Relaxed surfaces of Pt4STe3Sn4 (R3)

Miller indices refer to the conventional cell with roughly a = 9.0 Å, c = 11.1 Å. A slab's termination, or an adsorbate's site, needn't be the most stable one. Unless it was free, the lattice is the bulk crystal's, which may come from another functional.

A (10-11) slab (8 Pt, 2 S, 8 Sn and 6 Te atoms), relaxed in RPBE with the first 12 atoms held:
24
Lattice="6.5604 0 0 -0.0629 6.5601 0 0 0 25.8236" pbc="T T F"
Te 2.39 0.879 10.431
Sn 5.624 2.489 10.43
Pt 6.487 0.072 11.275
Pt 3.215 3.338 11.302
Te 0.724 4.178 12.09
Sn 4 5.795 12.124
Sn 0.741 0.944 13.7
S 3.961 2.575 13.754
Pt 3.19 0.13 14.516
Pt 6.398 3.344 14.541
Sn 2.399 4.122 15.286
Te 5.578 5.827 15.373
Sn 1.36 1.007 7.19
S 4.487 2.352 7.622
Pt 0.192 3.211 8.1
Pt 3.625 0.051 8.193
Te 5.992 5.744 8.644
Sn 2.721 4.067 8.699
Te 2.542 0.909 17.112
Sn 5.797 2.575 17.089
Pt 0.138 0.086 17.729
Pt 3.288 3.396 17.704
Sn 4.343 5.656 18.519
Te 0.958 4.269 18.791

A (10-11) slab (8 Pt, 2 S, 8 Sn and 6 Te atoms), relaxed in RPBE with the first 16 atoms held:
24
Lattice="6.5604 0 0 -0.0629 6.5601 0 0 0 25.8236" pbc="T T F"
Sn 1.36 1.007 5.94
S 4.487 2.352 6.372
Pt 3.625 0.051 6.943
Pt 0.192 3.211 6.85
Sn 2.721 4.067 7.449
Te 5.992 5.744 7.394
Te 2.39 0.879 9.181
Sn 5.624 2.489 9.18
Pt 6.487 0.072 10.025
Pt 3.215 3.338 10.052
Te 0.724 4.178 10.84
Sn 4 5.795 10.874
Sn 0.741 0.944 12.45
S 3.961 2.575 12.504
Pt 3.19 0.13 13.266
Pt 6.398 3.344 13.291
Sn 2.358 4.134 13.938
Te 5.562 5.812 14.143
Te 2.527 0.94 15.843
Sn 5.775 2.59 15.84
Pt 3.262 3.432 16.399
Pt 0.132 0.119 16.485
Sn 4.328 5.68 17.243
Te 0.951 4.299 17.513

A (10-11) slab with H added as an adsorbate (1 H, 8 Pt, 2 S, 8 Sn and 6 Te atoms), relaxed in RPBE with the first 16 atoms held:
25
Lattice="6.5604 0 0 -0.0629 6.5601 0 0 0 25.8236" pbc="T T F"
Sn 1.36 1.007 5.94
S 4.487 2.352 6.372
Pt 3.625 0.051 6.943
Pt 0.192 3.211 6.85
Sn 2.721 4.067 7.449
Te 5.992 5.744 7.394
Te 2.39 0.879 9.181
Sn 5.624 2.489 9.18
Pt 6.487 0.072 10.025
Pt 3.215 3.338 10.052
Te 0.724 4.178 10.84
Sn 4 5.795 10.874
Sn 0.741 0.944 12.45
S 3.961 2.575 12.504
Pt 3.19 0.13 13.266
Pt 6.398 3.344 13.291
Sn 2.359 4.142 13.91
Te 5.61 5.812 14.143
Te 2.379 0.93 15.797
Sn 5.634 2.599 15.826
Pt 3.099 3.395 16.399
Pt 6.51 0.141 16.622
Sn 4.112 5.66 17.164
Te 0.79 4.229 17.552
H 0.232 0.807 18.036

A (10-11) slab with H added as an adsorbate (1 H, 8 Pt, 2 S, 8 Sn and 6 Te atoms), relaxed in RPBE with the first 16 atoms held:
25
Lattice="6.5604 0 0 -0.0629 6.5601 0 0 0 25.8236" pbc="T T F"
Te 0.958 4.269 5.782
Sn 4.343 5.656 6.055
Pt 0.138 0.086 6.845
Pt 3.288 3.396 6.869
Te 2.542 0.909 7.462
Sn 5.797 2.575 7.484
Te 5.578 5.827 9.201
Sn 2.399 4.122 9.287
Pt 6.398 3.344 10.033
Pt 3.19 0.13 10.058
S 3.961 2.575 10.82
Sn 0.741 0.944 10.874
Sn 4 5.795 12.45
Te 0.724 4.178 12.483
Pt 6.487 0.072 13.298
Pt 3.215 3.338 13.271
Sn 5.574 2.464 14.038
Te 2.405 0.885 14.14
Te 5.756 5.741 15.833
Sn 2.511 4.019 15.893
Pt 6.48 3.217 16.454
Pt 3.356 0.018 16.578
S 4.239 2.421 17.085
Sn 1.016 0.986 17.345
H 3.639 5.998 18.014
